Relaxed point defects in Ru2AlTi3IrBiNa (I-4m2)

Each is one defect in a periodic cell, named by the atoms that it adds and removes. Nearby atoms may have rearranged, and its site needn't be the most stable one. Unless it was free, the lattice is the bulk crystal's, which may come from another functional.

One interstitial He atom (Al8Bi8HeIr8Na8Ru16Ti24, net moment 0.1 μB), relaxed in r2SCAN with the lattice free:
73
Lattice="-0.0006 8.5772 -0.0149 -8.5809 -8.5765 0.0007 -19.2777 -15.0396 17.7943" pbc="T T T"
Ru -4.284 0.01 0.028
Ti -6.433 -4.277 1.408
Ti -6.429 0.013 1.433
Ti -2.144 0.012 1.442
Ti -2.139 4.3 1.402
Al -8.576 -6.416 1.485
Al -8.577 -2.136 1.477
Al -4.285 -2.119 1.513
Al -4.286 2.143 1.506
Ru -8.578 -4.275 3.022
Ru -8.581 0.015 3.011
Ru -4.29 4.303 3.015
Ir -10.719 -6.411 3.103
Ir -10.718 -2.136 3.099
Ir -6.44 -2.136 3.1
Ir -6.44 2.167 3.095
Ru -4.289 0.016 3.18
Ti -12.873 -10.853 4.506
Ti -12.872 -6.264 4.501
Ti -10.526 -8.556 4.582
Ti -10.588 -4.277 4.603
Ti -6.568 -4.27 4.611
Ti -8.576 -2.156 4.638
Ti -6.637 0.017 4.567
Ti -8.58 -6.391 4.652
Bi -12.89 -8.547 6.268
Bi -12.874 -4.268 6.679
Bi -8.568 -4.271 6.771
Bi -8.571 0.018 6.759
Na -10.743 -2.162 7.407
Na -14.98 -10.69 7.673
Na -14.976 -6.431 7.678
Na -10.746 -6.396 7.657
He -11.192 -0.505 8.868
Na -17.146 -12.869 10.088
Na -17.114 -8.609 10.123
Na -12.8 -4.294 10.074
Na -12.843 -8.606 10.362
Bi -19.264 -15.026 11.048
Bi -14.966 -10.752 11.021
Bi -14.969 -6.447 10.994
Bi -19.252 -10.77 11.493
Ti -14.979 -8.572 13.102
Ti -14.972 -4.338 13.089
Ti -21.537 -15.031 13.177
Ti -19.263 -13.074 13.23
Ti -21.582 -10.752 13.221
Ti -16.94 -10.75 13.224
Ti -19.26 -8.427 13.215
Ti -16.99 -6.458 13.164
Ru -19.265 -10.748 14.581
Ir -21.411 -17.171 14.664
Ru -23.558 -15.036 14.74
Ir -21.412 -12.9 14.663
Ir -17.118 -12.901 14.668
Ir -17.12 -8.594 14.659
Ru -23.556 -19.324 14.752
Ru -19.265 -15.038 14.751
Al -21.399 -10.744 16.243
Al -25.718 -19.321 16.25
Al -25.7 -15.032 16.278
Al -21.418 -15.033 16.286
Ti -23.559 -12.89 16.349
Ti -19.268 -12.886 16.335
Ti -19.269 -8.604 16.325
Ti -23.559 -17.175 16.355
Ru -19.271 -10.742 17.733
Ru -25.705 -21.462 17.786
Ru -23.56 -19.318 17.787
Ru -25.705 -17.175 17.778
Ru -21.416 -17.175 17.786
Ru -19.271 -15.031 17.787
Ru -21.417 -12.885 17.779
